Relaxed point defects in Ca2Sc2O5 (Cmcm)

Each is one defect in a periodic cell, named by the atoms that it adds and removes. Nearby atoms may have rearranged, and its site needn't be the most stable one. Unless it was free, the lattice is the bulk crystal's, which may come from another functional.

One interstitial H atom (Ca20HO50Sc20, charge +1), loosely relaxed in r2SCAN:
91
Lattice="-7.8014 -5.3686 0 7.8014 -5.3686 0 0 0 13.2981" pbc="T T T"
Ca -4.675 -5.37 0.002
Ca -1.554 -5.367 0
Ca 1.554 -5.367 0
Ca 4.676 -5.37 0.001
O -1.554 -9.115 0.625
O 1.554 -9.115 0.625
O -3.116 -3.742 0.65
O 0 -3.734 0.644
O 3.116 -3.742 0.65
Sc -3.119 -7.906 1.518
Sc 0 -7.914 1.517
Sc 3.12 -7.906 1.518
Sc -1.56 -2.535 1.517
Sc 1.561 -2.535 1.517
O -4.679 -6.544 1.92
O -1.559 -6.544 1.92
O 1.559 -6.544 1.92
O 4.679 -6.544 1.92
O 0 -1.154 1.892
O 0 -8.886 3.327
Ca -6.247 -5.227 3.305
Ca -3.119 -5.22 3.311
Ca 0 -5.224 3.313
Ca 3.118 -5.22 3.311
Ca 6.246 -5.227 3.305
O -4.688 -3.522 3.32
O -1.556 -3.504 3.319
O 1.556 -3.504 3.319
O 4.687 -3.522 3.32
O -4.677 -6.536 4.719
O -1.56 -6.54 4.72
O 1.56 -6.54 4.72
O 4.677 -6.536 4.719
O 0 -1.138 4.749
Sc -3.123 -7.902 5.105
Sc 0 -7.902 5.129
Sc 3.124 -7.902 5.104
Sc -1.559 -2.527 5.114
Sc 1.559 -2.527 5.115
O -1.552 -9.098 6.041
O 1.552 -9.098 6.041
O -3.117 -3.73 5.988
O 0 -3.726 5.987
O 3.117 -3.73 5.988
Ca -4.679 -5.359 6.641
Ca 4.679 -5.359 6.641
Ca -1.552 -5.348 6.628
Ca 1.553 -5.348 6.629
Ca 0 -10.727 6.686
O -3.125 -6.964 7.315
O 0 -6.987 7.317
O 3.125 -6.964 7.314
O -1.558 -1.591 7.343
O 1.559 -1.591 7.343
Sc -1.634 -8.136 8.138
Sc 1.634 -8.136 8.138
Sc -3.106 -2.838 8.161
Sc 0 -2.829 8.169
Sc 3.107 -2.838 8.161
O -4.684 -4.19 8.566
O -1.559 -4.195 8.566
O 1.56 -4.196 8.566
O 4.685 -4.19 8.566
O 0 -9.537 8.735
H 0.001 -9.353 9.778
O -4.637 -7.254 9.971
O 4.638 -7.254 9.971
O -1.555 -7.223 9.961
O 1.556 -7.223 9.961
Ca -6.159 -5.618 10.007
Ca 6.16 -5.618 10.007
Ca -3.103 -5.502 9.965
Ca 0 -5.514 9.961
Ca 3.104 -5.503 9.965
O 0.001 -1.857 9.97
O 0 -9.544 11.227
O -4.683 -4.207 11.371
O -1.561 -4.204 11.366
O 1.562 -4.204 11.366
O 4.683 -4.208 11.371
Sc -1.592 -8.175 11.774
Sc 1.591 -8.175 11.774
Sc -3.119 -2.846 11.781
Sc 0 -2.842 11.771
Sc 3.119 -2.846 11.781
O -3.117 -6.988 12.627
O 0 -6.997 12.619
O 3.117 -6.988 12.627
O -1.563 -1.597 12.583
O 1.563 -1.597 12.584
Ca 0 -10.728 13.247

One interstitial H atom (Ca40HO100Sc40, charge -1), loosely relaxed in r2SCAN:
181
Lattice="-6.2411 10.7371 0 -9.3617 -10.7371 0 -4.6808 -5.3686 13.2981" pbc="T T T"
Ca -10.925 -5.366 0.001
Ca -7.799 5.367 0.001
Ca -4.682 5.399 0.045
O -9.35 -3.758 0.648
O -6.241 -3.759 0.65
O -10.92 1.626 0.643
O -1.562 1.621 0.641
O -9.374 6.978 0.647
O -12.47 -3.733 0.668
O -14.04 1.612 0.673
O -7.805 1.606 0.652
O -4.683 1.598 0.654
O -6.255 7.003 0.668
Sc -9.366 -7.909 1.516
Sc -7.801 -2.551 1.52
Sc -4.684 -2.553 1.523
Sc -10.919 -2.544 1.52
Sc -12.476 2.831 1.515
Sc -9.363 2.817 1.522
Sc -6.242 2.802 1.516
Sc -3.124 2.805 1.517
Sc -7.806 8.19 1.521
Sc -14.043 -2.521 1.702
O -10.922 -6.553 1.917
O -7.801 -6.54 1.92
O -9.332 -1.179 1.922
O -6.242 -1.184 1.922
O -3.154 -1.182 1.924
O -15.713 -1.139 1.884
O -12.374 -1.136 1.885
O -4.685 4.144 1.918
O -10.917 4.198 1.92
O -7.808 4.176 1.918
Ca -10.923 -10.615 3.325
O -9.391 -8.86 3.325
Ca -12.452 -5.309 3.323
Ca -9.359 -5.231 3.323
Ca -6.242 -5.241 3.325
O -14.045 -3.801 3.324
O -10.924 -3.534 3.323
O -7.798 -3.535 3.323
O -4.687 -3.535 3.325
H -14.044 -1.71 3.323
Ca -10.922 0.127 3.325
Ca -7.804 0.123 3.323
Ca -4.685 0.124 3.324
Ca -14.041 0.234 3.322
O -9.357 1.842 3.323
O -6.247 1.832 3.323
O -3.125 1.836 3.324
O -12.453 1.883 3.325
Ca -6.276 5.426 3.325
Ca -9.369 5.505 3.325
O -7.804 7.201 3.325
O -14.047 -6.592 4.73
O -10.923 -6.552 4.732
O -7.802 -6.54 4.729
O -9.332 -1.18 4.724
O -6.242 -1.184 4.726
O -3.153 -1.182 4.725
O -10.918 4.198 4.729
O -7.809 4.176 4.73
O -15.713 -1.139 4.764
O -12.374 -1.137 4.762
Sc -14.043 -2.521 4.947
Sc -12.486 -7.932 5.131
Sc -9.367 -7.908 5.134
Sc -7.8 -2.551 5.126
Sc -4.683 -2.551 5.128
Sc -10.92 -2.546 5.126
Sc -12.477 2.832 5.135
Sc -9.363 2.816 5.124
Sc -6.242 2.802 5.13
Sc -7.806 8.191 5.128
O -10.924 -9.115 6.008
O -9.35 -3.757 5.999
O -6.241 -3.758 5.999
O -15.617 -3.735 5.981
O -12.469 -3.733 5.981
O -14.041 1.613 5.978
O -10.919 1.625 6.005
O -7.805 1.606 5.995
O -4.683 1.599 5.994
O -9.373 6.979 6.002
Ca -10.925 -5.364 6.648
Ca -14.043 -5.339 6.604
Ca -7.799 5.365 6.647
Ca -12.48 -10.75 6.65
Ca -7.801 -5.371 6.66
Ca -15.601 -0.007 6.664
Ca -12.481 -0.007 6.664
Ca -9.365 -0.009 6.65
Ca -6.243 -0.014 6.655
Ca -10.921 5.363 6.661
O -10.934 -12.354 7.341
O -15.601 -6.99 7.305
O -12.487 -6.983 7.305
O -9.361 -6.989 7.308
O -6.242 -6.993 7.312
O -10.909 -1.617 7.339
O -7.8 -1.625 7.32
O -4.683 -1.624 7.323
O -9.36 3.746 7.319
O -14.041 -1.591 7.355
Sc -12.48 -13.577 8.179
Sc -14.041 -8.19 8.167
Sc -10.926 -8.196 8.17
Sc -7.802 -8.199 8.178
Sc -15.594 -2.831 8.151
Sc -12.487 -2.825 8.153
Sc -9.36 -2.83 8.183
Sc -6.241 -2.834 8.183
Sc -10.92 2.534 8.181
Sc -7.8 2.537 8.177
O -12.482 -9.565 8.57
O -9.363 -9.557 8.579
O -17.161 -4.205 8.571
O -14.039 -4.204 8.556
O -10.918 -4.2 8.574
O -7.797 -4.203 8.585
O -4.684 -4.204 8.584
O -12.483 1.175 8.584
O -9.359 1.166 8.581
O -6.238 1.171 8.574
O -12.487 -12.586 9.976
Ca -14.043 -10.878 9.967
Ca -10.92 -10.89 9.961
O -17.156 -7.225 9.973
O -14.036 -7.217 9.965
O -10.923 -7.214 9.969
O -7.807 -7.218 9.969
Ca -15.6 -5.515 9.96
Ca -12.481 -5.507 9.958
Ca -9.362 -5.51 9.978
Ca -6.24 -5.522 9.983
O -15.603 -1.857 9.969
O -12.475 -1.857 9.974
O -9.355 -1.849 9.983
O -6.241 -1.846 9.977
Ca -14.039 -0.161 9.964
Ca -10.918 -0.147 9.986
Ca -7.8 -0.139 9.989
O -10.923 3.511 9.976
Ca -9.359 5.207 9.981
O -15.6 -9.57 11.373
O -12.479 -9.573 11.361
O -9.365 -9.574 11.362
O -17.163 -4.193 11.36
O -14.039 -4.201 11.365
O -10.918 -4.198 11.373
O -7.801 -4.197 11.376
O -4.682 -4.19 11.365
O -12.481 1.162 11.374
O -9.359 1.164 11.39
Sc -12.482 -13.568 11.766
Sc -17.169 -8.194 11.794
Sc -14.042 -8.201 11.764
Sc -10.923 -8.205 11.763
Sc -7.8 -8.208 11.765
Sc -15.6 -2.833 11.764
Sc -12.48 -2.83 11.769
Sc -9.359 -2.823 11.782
Sc -6.244 -2.829 11.777
Sc -10.915 2.538 11.795
O -14.041 -12.359 12.638
O -10.923 -12.362 12.633
O -18.723 -6.96 12.59
O -15.59 -6.986 12.608
O -12.481 -6.994 12.627
O -9.364 -6.994 12.623
O -6.253 -6.986 12.604
O -14.04 -1.622 12.627
O -10.919 -1.62 12.642
O -7.805 -1.615 12.642
Ca -12.482 -10.741 13.287
Ca -17.162 -5.374 13.28
Ca -14.046 -5.377 13.294
Ca -10.924 -5.384 13.29
Ca -7.799 -5.383 13.296
Ca -15.602 -0.006 13.285
Ca -10.921 5.361 13.281

One interstitial H atom (Ca40HO100Sc40, atomic moments summing to 0.7 μB), relaxed in r2SCAN:
181
Lattice="-6.2411 10.7371 0 -9.3617 -10.7371 0 -4.6808 -5.3686 13.2981" pbc="T T T"
Ca -4.682 -5.37 0.001
Ca -9.361 -0.003 0
Ca -6.242 -0.004 -0.001
Ca -3.121 -0.004 0
Ca -7.802 5.368 0.002
Ca -4.681 5.367 0.003
O -12.48 -3.746 0.647
O -6.245 6.992 0.648
O -9.359 -3.753 0.658
O -6.242 -3.752 0.66
O -14.042 1.618 0.658
O -10.921 1.624 0.654
O -7.802 1.617 0.66
O -4.682 1.614 0.66
O -1.562 1.622 0.654
O -9.366 6.985 0.658
Sc -9.362 -7.912 1.525
Sc -14.042 -2.514 1.456
Sc -10.918 -2.542 1.523
Sc -7.801 -2.546 1.525
Sc -4.685 -2.545 1.526
Sc -12.483 2.826 1.526
Sc -9.363 2.825 1.525
Sc -6.243 2.821 1.522
Sc -3.121 2.82 1.522
Sc -7.808 8.196 1.524
O -10.923 -6.545 1.924
O -7.803 -6.543 1.925
O -15.647 -1.157 1.892
O -12.445 -1.16 1.894
O -9.355 -1.178 1.924
O -6.244 -1.176 1.924
O -3.132 -1.177 1.925
O -10.923 4.194 1.926
O -7.804 4.192 1.925
O -4.683 4.186 1.923
Ca -10.924 -10.603 3.325
O -9.368 -8.887 3.325
Ca -12.467 -5.259 3.323
Ca -9.36 -5.229 3.324
Ca -6.242 -5.232 3.325
O -14.043 -3.615 3.324
O -10.928 -3.528 3.324
O -7.801 -3.527 3.324
O -4.685 -3.525 3.326
H -14.09 -2.047 3.324
Ca -14.044 0.143 3.325
Ca -10.924 0.134 3.325
Ca -7.805 0.135 3.323
Ca -4.684 0.136 3.324
O -9.363 1.844 3.324
O -6.244 1.844 3.323
O -3.123 1.845 3.325
O -12.478 1.85 3.325
Ca -9.367 5.511 3.326
Ca -6.259 5.479 3.323
O -7.798 7.211 3.325
O -14.044 -6.551 4.725
O -10.923 -6.544 4.725
O -7.803 -6.543 4.726
O -9.355 -1.178 4.724
O -6.244 -1.175 4.725
O -3.132 -1.176 4.725
O -10.922 4.194 4.724
O -7.804 4.191 4.723
O -15.646 -1.157 4.757
O -12.445 -1.16 4.755
Sc -12.483 -7.917 5.127
Sc -9.362 -7.911 5.125
Sc -10.918 -2.543 5.125
Sc -7.8 -2.545 5.123
Sc -4.685 -2.543 5.124
Sc -12.483 2.827 5.125
Sc -9.363 2.824 5.122
Sc -6.242 2.82 5.125
Sc -7.808 8.196 5.126
Sc -14.041 -2.515 5.191
O -10.924 -9.114 5.996
O -9.358 -3.752 5.992
O -6.242 -3.751 5.99
O -15.605 -3.745 6.001
O -12.479 -3.746 6.001
O -14.042 1.619 5.992
O -10.92 1.623 5.994
O -7.802 1.617 5.989
O -4.682 1.615 5.989
O -9.366 6.986 5.991
Ca -14.043 -5.37 6.645
Ca -4.682 -5.37 6.648
Ca -9.361 -0.004 6.649
Ca -7.802 5.367 6.646
Ca -12.483 -10.739 6.65
Ca -9.37 -10.727 6.665
Ca -10.92 -5.37 6.651
Ca -7.801 -5.369 6.652
Ca -12.472 0.009 6.664
Ca -6.242 -0.002 6.65
O -10.926 -12.356 7.323
O -15.603 -6.988 7.311
O -12.483 -6.987 7.313
O -9.361 -6.987 7.314
O -6.24 -6.987 7.315
O -14.042 -1.625 7.289
O -10.917 -1.621 7.325
O -7.8 -1.621 7.313
O -4.683 -1.619 7.312
O -9.361 3.751 7.313
Sc -12.485 -13.564 8.174
Sc -14.042 -8.197 8.175
Sc -10.923 -8.193 8.178
Sc -7.8 -8.195 8.176
Sc -15.608 -2.833 8.176
Sc -12.477 -2.832 8.178
Sc -9.356 -2.828 8.178
Sc -6.24 -2.828 8.175
Sc -10.919 2.542 8.177
Sc -7.802 2.541 8.174
O -12.481 -9.564 8.575
O -9.36 -9.559 8.584
O -17.163 -4.198 8.571
O -14.042 -4.197 8.574
O -10.92 -4.197 8.577
O -7.798 -4.197 8.577
O -4.681 -4.197 8.572
O -12.479 1.177 8.584
O -9.36 1.172 8.575
O -6.241 1.173 8.575
O -12.483 -12.583 9.972
Ca -14.041 -10.877 9.972
Ca -10.921 -10.879 9.972
O -17.166 -7.213 9.974
O -14.039 -7.217 9.972
O -10.92 -7.214 9.976
O -7.802 -7.215 9.973
Ca -15.599 -5.513 9.975
Ca -12.48 -5.512 9.977
Ca -9.36 -5.509 9.975
Ca -6.241 -5.511 9.973
O -15.597 -1.844 9.969
O -12.485 -1.845 9.973
O -9.358 -1.849 9.977
O -6.239 -1.846 9.972
Ca -14.041 -0.135 9.983
Ca -10.918 -0.145 9.973
Ca -7.799 -0.143 9.973
O -10.916 3.524 9.976
Ca -9.36 5.234 9.962
O -15.601 -9.565 11.371
O -12.478 -9.567 11.371
O -9.362 -9.567 11.374
O -17.16 -4.191 11.362
O -14.041 -4.196 11.373
O -10.922 -4.195 11.374
O -7.8 -4.197 11.373
O -4.68 -4.192 11.362
O -12.482 1.171 11.374
O -9.361 1.173 11.373
Sc -12.481 -13.563 11.769
Sc -17.157 -8.2 11.769
Sc -14.037 -8.198 11.77
Sc -10.921 -8.198 11.772
Sc -7.805 -8.195 11.772
Sc -15.599 -2.825 11.769
Sc -12.482 -2.827 11.773
Sc -9.36 -2.83 11.774
Sc -6.242 -2.826 11.769
Sc -10.928 2.536 11.771
O -14.041 -12.357 12.633
O -10.921 -12.356 12.632
O -15.598 -6.989 12.622
O -12.48 -6.99 12.635
O -9.363 -6.989 12.635
O -6.246 -6.988 12.624
O -14.042 -1.617 12.634
O -10.922 -1.619 12.635
O -7.802 -1.619 12.635
O -18.723 -6.992 12.657
Ca -15.601 -10.739 13.297
Ca -12.482 -10.739 13.297
Ca -17.154 -5.359 13.283
Ca -4.69 -5.359 13.282
